Relaxed structures: In0.5625Ga0.4375As/In0.5Al0.5As0.0625P0.9375 on InP(001)

Each layer is strained to the substrate's lattice, and an alloy is one quasirandom cell.

A superlattice of the two layers (Al12As26Ga11In25P22), relaxed in r2SCAN:
96
Lattice="8.3226 0 0 0 8.3226 0 0 0 34.073" pbc="T T T"
In 4.16 0.004 0.804
In 8.313 0.006 0.788
Ga 4.169 4.166 0.796
In 8.302 4.159 0.761
As 2.16 4.241 2.208
As 6.152 4.141 2.267
As 6.24 0.027 2.403
As 2.071 8.238 2.363
Ga 6.222 2.137 3.73
Ga 2.089 6.183 3.697
Ga 6.224 6.195 3.674
In 2.088 2.133 3.757
As 8.309 6.142 5.045
As 4.166 6.153 5.064
As 4.272 2.176 5.205
As 8.202 2.184 5.182
Ga 4.198 4.208 6.577
Ga 8.279 4.207 6.573
In 4.199 8.283 6.597
In 8.274 8.283 6.597
As 2.079 4.173 7.885
As 6.239 4.271 8.01
As 2.085 0.009 8.096
As 6.226 8.219 8.221
In 6.225 2.143 9.582
In 2.104 2.154 9.573
In 2.101 6.186 9.567
Ga 6.228 6.183 9.572
As 8.218 6.214 10.99
As 0.004 2.091 11.117
As 4.272 6.133 11.067
As 4.164 2.194 11.197
Ga 4.206 4.209 12.604
In 8.29 4.198 12.634
In 4.205 8.282 12.597
In 8.276 8.27 12.608
As 2.198 4.28 14.019
As 6.134 4.174 14.14
As 2.084 8.195 14.116
As 6.236 8.311 14.254
In 2.121 2.105 15.49
Ga 6.198 2.119 15.538
Ga 2.126 6.204 15.543
Ga 6.203 6.202 15.582
As 8.234 2.194 16.905
As 0.018 6.118 16.876
As 4.25 2.078 17.03
As 4.149 6.234 17.001
In 8.295 8.314 18.327
Al 0.002 4.154 18.363
Al 4.163 4.153 18.369
Al 4.207 8.32 18.357
P 2.084 4.065 19.639
P 6.242 4.182 19.594
P 6.14 8.301 19.714
As 2.192 0.091 19.758
In 6.206 2.12 21.104
Al 2.109 2.161 21.108
In 2.114 6.164 21.14
In 6.204 6.201 21.15
P 0.111 2.093 22.41
P 4.043 2.207 22.525
P 0.002 6.239 22.552
P 4.156 6.129 22.669
In 0.047 0.046 23.945
In 4.12 0.045 23.95
In 0.039 4.123 23.957
Al 4.13 4.126 23.957
P 6.135 4.041 25.254
P 6.246 0.11 25.366
P 2.197 4.157 25.379
P 2.082 0 25.493
Al 6.213 2.115 26.649
Al 2.113 2.11 26.669
Al 2.114 6.208 26.682
In 6.21 6.198 26.659
P 0 2.199 27.851
P 4.167 2.086 27.959
P 0.109 6.125 27.973
P 4.054 6.232 28.081
In 0.01 0.038 29.261
Al 4.168 0.034 29.255
Al 0.034 4.121 29.272
Al 4.131 4.121 29.283
P 6.242 4.146 30.453
P 6.132 0.01 30.569
P 2.083 4.036 30.595
As 2.205 0.12 30.721
In 6.201 2.118 32.014
In 2.114 6.164 32.041
In 6.2 6.202 31.962
Al 2.111 2.164 32.094
P 0.081 2.082 33.357
P 8.289 6.248 33.397
P 4.073 2.201 33.487
P 4.189 6.131 33.527
